Relaxed structures from a DFT study of interstitial W in Al2O3 (R-3c)

They can include metastable forms, forms that only their symmetry keeps from distorting, and reference structures, such as a clean host or a free molecule. Many lattices were held, and may come from another functional. Learned potentials proposed many of the starting structures, and made any amorphous part.

A supercell with the defect (76 Al, 114 O and 1 W atoms, charge +1, net moment 1 μB), relaxed in HSE06:
191
Lattice="4.7596 10.9917 -4.3321 7.1393 -9.6178 -4.3321 -11.8989 -1.374 -4.3321" pbc="T T T"
Al 0.036 0.032 -10.719
Al 0.002 -2.788 -10.591
Al -2.42 1.396 -10.589
Al 2.437 1.41 -10.578
O -3.108 -2.853 -9.754
O -3.103 -5.375 -9.748
O -0.923 -4.126 -9.743
O 1.652 -2.863 -9.741
O -0.709 -1.275 -9.703
O 4.031 -1.266 -9.749
O -3.305 0.003 -9.745
O 1.496 0.031 -9.685
O 6.208 -0.001 -9.749
O -0.756 1.276 -9.694
O 4.048 1.269 -9.733
O -3.117 2.865 -9.738
O 1.661 2.867 -9.735
O -0.917 4.124 -9.749
O -3.105 5.375 -9.748
Al -4.752 -5.455 -8.908
Al 0.002 -5.495 -8.903
Al -2.397 -1.378 -8.9
Al 2.403 -1.39 -8.891
Al 7.094 -1.395 -8.908
Al -4.764 2.747 -8.902
Al 0.006 2.776 -8.891
Al 4.764 2.756 -8.897
Al -2.346 6.841 -8.908
Al -4.789 -8.156 -8.414
Al -2.375 -4.119 -8.425
Al 2.38 -4.129 -8.424
Al 9.437 -0.071 -8.438
Al -4.766 0.004 -8.424
Al 4.758 0.006 -8.418
Al -2.383 4.116 -8.421
Al 2.388 4.126 -8.422
Al -4.656 8.225 -8.418
Al 0 -0.001 -8.257
O -6.428 -8.353 -7.557
O -1.592 -8.322 -7.573
O -4.021 -6.718 -7.58
O 0.742 -6.743 -7.579
O -6.214 -5.487 -7.578
O -1.451 -5.488 -7.579
O 3.304 -5.492 -7.581
O -4.026 -4.217 -7.589
O 0.73 -4.233 -7.583
O 5.486 -4.232 -7.584
O -6.407 -2.635 -7.586
O -1.654 -2.632 -7.586
O 3.108 -2.64 -7.58
O 7.859 -2.64 -7.58
O -3.838 -1.371 -7.584
O 0.929 -1.384 -7.556
O 5.666 -1.38 -7.587
O 10.444 -1.382 -7.569
O -6.409 -0.114 -7.58
O -1.663 -0.109 -7.558
O 3.114 -0.117 -7.575
O 7.825 -0.125 -7.584
O -4.032 1.486 -7.583
O 0.735 1.495 -7.553
O 5.482 1.489 -7.575
O 10.064 1.466 -7.591
O -6.214 2.732 -7.579
O 3.303 2.749 -7.578
O -1.454 2.753 -7.579
O 8.01 2.779 -7.579
O -4.03 4.003 -7.578
O 0.733 4.011 -7.578
O 5.473 4.015 -7.578
O -6.413 5.548 -7.579
O -1.641 5.595 -7.587
O 3.105 5.606 -7.58
O -3.808 6.842 -7.58
O 0.919 6.864 -7.586
O -6.309 7.98 -7.576
O -1.645 8.124 -7.58
O -4.012 9.744 -7.553
O -3.755 -9.451 -7.55
Al -7.142 -6.856 -6.733
Al -2.37 -6.852 -6.736
Al 2.382 -6.861 -6.736
Al -0.005 -2.77 -6.743
Al 4.762 -2.75 -6.74
Al 9.511 -2.755 -6.738
Al -4.761 -2.748 -6.744
Al -7.134 1.37 -6.735
Al -2.397 1.391 -6.742
Al 2.403 1.379 -6.737
Al 7.124 1.376 -6.737
Al -4.756 5.482 -6.738
Al -0.001 5.497 -6.74
Al 4.753 5.493 -6.734
Al -2.361 9.611 -6.731
Al 2.361 -9.611 -6.266
Al -4.753 -5.493 -6.262
Al 0.001 -5.497 -6.256
Al 4.756 -5.482 -6.258
Al -7.124 -1.376 -6.259
Al -2.403 -1.379 -6.259
Al 2.397 -1.391 -6.254
Al 7.134 -1.37 -6.261
Al 4.761 2.748 -6.252
Al -9.511 2.755 -6.258
Al -4.762 2.75 -6.257
Al 0.006 2.77 -6.253
Al -2.382 6.861 -6.26
Al 2.37 6.852 -6.26
Al 7.143 6.856 -6.264
O 4.012 -9.744 -5.444
O 1.645 -8.124 -5.417
O 6.309 -7.982 -5.421
O -0.919 -6.864 -5.41
O 3.809 -6.842 -5.416
O -3.105 -5.606 -5.417
O 1.641 -5.595 -5.409
O 6.413 -5.549 -5.417
O -5.473 -4.015 -5.419
O -0.733 -4.011 -5.418
O 4.03 -4.003 -5.418
O -8.011 -2.778 -5.417
O 1.454 -2.753 -5.417
O -3.303 -2.749 -5.418
O 6.214 -2.732 -5.417
O -10.065 -1.465 -5.406
O -5.482 -1.489 -5.421
O -0.735 -1.495 -5.443
O 4.032 -1.486 -5.413
O -7.825 0.125 -5.412
O -3.114 0.117 -5.421
O 1.663 0.109 -5.438
O 6.409 0.114 -5.416
O -10.444 1.383 -5.427
O -5.666 1.379 -5.409
O -0.929 1.384 -5.44
O 3.838 1.371 -5.412
O -7.859 2.64 -5.416
O -3.108 2.64 -5.416
O 1.654 2.632 -5.411
O 6.407 2.635 -5.411
O -5.486 4.232 -5.412
O -0.73 4.233 -5.413
O 4.026 4.217 -5.407
O -3.304 5.492 -5.415
O 1.451 5.488 -5.417
O 6.215 5.487 -5.418
O -0.742 6.743 -5.417
O 4.022 6.718 -5.416
O 1.592 8.323 -5.423
O 6.429 8.353 -5.44
O 3.755 9.451 -5.446
Al 0 0.001 -4.738
Al 4.656 -8.225 -4.578
Al -2.387 -4.126 -4.574
Al 2.384 -4.116 -4.575
Al -4.758 -0.006 -4.578
Al 4.766 -0.004 -4.572
Al -9.437 0.071 -4.558
Al -2.38 4.129 -4.572
Al 2.375 4.119 -4.571
Al 4.79 8.156 -4.582
Al 2.346 -6.841 -4.088
Al -4.764 -2.756 -4.1
Al -0.006 -2.776 -4.105
Al 4.764 -2.747 -4.095
Al -7.093 1.395 -4.089
Al -2.402 1.39 -4.105
Al 2.397 1.378 -4.096
Al -0.002 5.495 -4.093
Al 4.752 5.454 -4.088
O -1.66 -2.867 -3.262
O 3.117 -2.865 -3.258
O -4.048 -1.269 -3.264
O 0.757 -1.275 -3.302
O -1.495 -0.031 -3.31
O 3.306 -0.003 -3.252
O 0.709 1.275 -3.293
O -1.652 2.863 -3.255
O 0.923 4.126 -3.254
O 3.105 -5.375 -3.248
O 0.918 -4.123 -3.247
O -6.208 0.001 -3.247
O -4.031 1.266 -3.247
O 3.108 2.853 -3.242
O 3.103 5.375 -3.248
Al -2.436 -1.409 -2.418
Al 2.421 -1.396 -2.408
Al -0.002 2.788 -2.405
Al -0.035 -0.032 -2.276
W 0 0 0.001
